Relaxed point defects in LaSn2Mg6 (C2/m)

Each is one defect in a periodic cell, named by the atoms that it adds and removes. Nearby atoms may have rearranged, and its site needn't be the most stable one. Unless it was free, the lattice is the bulk crystal's, which may come from another functional.

One interstitial H atom (HLa4Mg24Sn8), relaxed in r2SCAN with the lattice free:
37
Lattice="0.45 9.7525 0.3854 8.1273 -14.2059 -0.132 9.6246 0.08 -9.9588" pbc="T T T"
Sn 12.41 -4.598 -8.195
Sn 16.364 -7.012 -8.074
Sn 12.31 0.061 -8.11
Sn 8.396 2.53 -8.011
Mg 14.651 -9.503 -7.553
Mg 10.595 -2.361 -7.53
Mg 15.325 -4.354 -7.259
Mg 11.301 2.726 -7.25
Mg 13.739 -6.773 -6.332
Mg 9.674 0.339 -6.277
Mg 13.337 -2.237 -6.225
Mg 9.3 4.857 -6.136
Mg 12.086 -9.201 -5.492
Mg 8.02 -2.09 -5.381
Mg 11.63 -4.721 -5.301
Mg 7.544 2.378 -5.208
Mg 9.949 -7.195 -4.559
Mg 5.885 -0.106 -4.491
Mg 10.861 -1.916 -4.36
Mg 6.823 5.187 -4.293
Mg 9.164 -4.389 -3.446
Mg 5.054 2.688 -3.397
Mg 8.728 0.123 -3.293
Mg 4.671 7.227 -3.231
Mg 7.39 -6.879 -2.495
Mg 3.315 0.189 -2.364
Mg 7.128 -2.307 -2.334
Mg 3.016 4.836 -2.321
Sn 5.4 -4.813 -1.929
Sn 9.632 -11.774 -1.847
Sn 6.134 0.402 -1.561
Sn 2.054 7.509 -1.427
H 6.78 -2.8 -0.494
La 8.317 -4.416 0.148
La 4.578 -2.264 0.067
La 0.299 4.928 0.183
La 4.463 2.607 0.279
